Relaxed structures from a DFT study of these cases:
- cleavage on the (111) plane of CoAl (Pm-3m)
- the (111) surface of CoAl (Pm-3m); cut between atomic planes 0.81 Å apart, with Al outermost on one side and Co on the other

They can include metastable forms, forms that only their symmetry keeps from distorting, and reference structures, such as a clean host or a free molecule. Many lattices were held, and may come from another functional. Learned potentials proposed many of the starting structures, and made any amorphous part.

The crystal (CoAl), relaxed in r2SCAN with the lattice free:
{"group": "Pm-3m", "cell": {"a": 2.82}, "sites": [["Al", "1b", 0.5, 0.5, 0.5], ["Co", "1a", 0, 0, 0]]}

A slab (10 Al and 10 Co atoms), relaxed in r2SCAN with the first 6 atoms held:
20
Lattice="3.9878 0 0 1.9939 3.4535 0 0 0 28" pbc="T T F"
Al 0 0 11.948
Co 3.988 2.302 12.762
Al 1.994 1.151 13.576
Co 0 0 14.39
Al 3.988 2.302 15.204
Co 1.994 1.151 16.018
Co 1.994 1.151 6.409
Al 0 0 7.046
Co 3.988 2.302 7.867
Al 1.994 1.151 8.699
Co 0 0 9.53
Al 3.988 2.302 10.295
Co 1.994 1.151 11.148
Al 0 0 16.842
Co 3.988 2.302 17.638
Al 1.994 1.151 18.473
Co 0 0 19.238
Al 3.988 2.302 20.191
Co 1.994 1.151 20.829
Al 0 0 21.714

A slab (10 Al and 10 Co atoms, net moment 1.7 μB), relaxed in r2SCAN with the first 6 atoms held:
20
Lattice="3.9878 0 0 1.9939 3.4535 0 0 0 28" pbc="T T F"
Al 1.994 3.453 11.948
Co 3.987 2.302 12.762
Al 1.994 1.151 13.576
Co 1.994 3.453 14.39
Al 3.987 2.302 15.204
Co 1.994 1.151 16.018
Co 1.999 1.148 6.369
Al 1.998 3.45 7.041
Co 3.992 2.299 7.814
Al 1.997 1.148 8.73
Co 1.997 3.451 9.511
Al 3.99 2.301 10.298
Co 1.996 1.15 11.144
Al 3.986 0 16.841
Co 3.985 2.303 17.637
Al 1.991 1.152 18.471
Co 3.984 0.002 19.238
Al 3.984 2.304 20.19
Co 1.989 1.153 20.827
Al 3.983 0.002 21.713

The crystal (CoAl), relaxed in PBEsol with the lattice free:
{"group": "Pm-3m", "cell": {"a": 2.824}, "sites": [["Al", "1b", 0.5, 0.5, 0.5], ["Co", "1a", 0, 0, 0]]}

The crystal (CoAl), relaxed in RPBE with the lattice free:
{"group": "Pm-3m", "cell": {"a": 2.873}, "sites": [["Al", "1b", 0.5, 0.5, 0.5], ["Co", "1a", 0, 0, 0]]}

A slab (20 Al and 20 Co atoms, net moment 3.4 μB), relaxed in r2SCAN with the first 12 atoms held:
40
Lattice="3.9878 0 0 0 6.907 0 0 0 28" pbc="T T F"
Al 0 0 11.948
Al 1.994 3.453 11.948
Co 0 2.302 12.762
Co 1.994 5.756 12.762
Al 1.994 1.151 13.576
Al 0 4.605 13.576
Co 0 0 14.39
Co 1.994 3.453 14.39
Al 0 2.302 15.204
Al 1.994 5.756 15.204
Co 1.994 1.151 16.018
Co 0 4.605 16.018
Co 1.994 1.151 6.366
Co 0 4.605 6.366
Al 0 0 7.039
Al 1.994 3.453 7.039
Co 0 2.302 7.813
Co 1.994 5.756 7.813
Al 1.994 1.151 8.728
Al 0 4.605 8.728
Co 0 0 9.51
Co 1.994 3.453 9.51
Al 0 2.302 10.297
Al 1.994 5.756 10.297
Co 1.994 1.151 11.144
Co 0 4.605 11.144
Al 0 0 16.841
Al 1.994 3.453 16.841
Co 0 2.302 17.637
Co 1.994 5.756 17.637
Al 1.994 1.151 18.472
Al 0 4.605 18.472
Co 0 0 19.239
Co 1.994 3.453 19.239
Al 0 2.302 20.192
Al 1.994 5.756 20.192
Co 1.994 1.151 20.83
Co 0 4.605 20.83
Al 0 0 21.715
Al 1.994 3.453 21.715

A slab (20 Al and 20 Co atoms), relaxed in r2SCAN with the first 10 atoms held:
40
Lattice="3.9878 0 0 0 6.907 0 0 0 28.8" pbc="T T F"
Co 0 2.302 12.761
Co 1.994 5.756 12.761
Al 1.994 1.151 13.575
Al 0 4.604 13.575
Co 0 0 14.389
Co 1.994 3.453 14.389
Al 0 2.302 15.203
Al 1.994 5.756 15.203
Co 1.994 1.151 16.017
Co 0 4.604 16.017
Co 1.994 1.172 6.477
Al 1.994 3.505 7.043
Al 0 6.833 6.999
Co 0 2.274 7.868
Co 1.994 5.79 7.928
Al 0 4.602 8.593
Al 1.994 1.165 8.74
Co 1.994 3.477 9.511
Co 0 6.894 9.549
Al 0 2.31 10.289
Al 1.994 5.758 10.311
Co 0 4.603 11.137
Co 1.994 1.16 11.159
Al 0 0 11.945
Al 1.994 3.457 11.937
Al 1.994 3.453 16.834
Al 0 6.903 16.842
Co 0 2.293 17.62
Co 1.994 5.757 17.641
Al 1.994 1.143 18.49
Al 0 4.602 18.468
Co 1.994 3.466 19.23
Co 0 6.883 19.268
Al 0 2.288 20.039
Al 1.994 5.758 20.186
Co 1.994 1.178 20.911
Co 0 4.57 20.851
Al 0 6.855 21.736
Al 1.994 3.527 21.78
Co 0 2.281 22.302
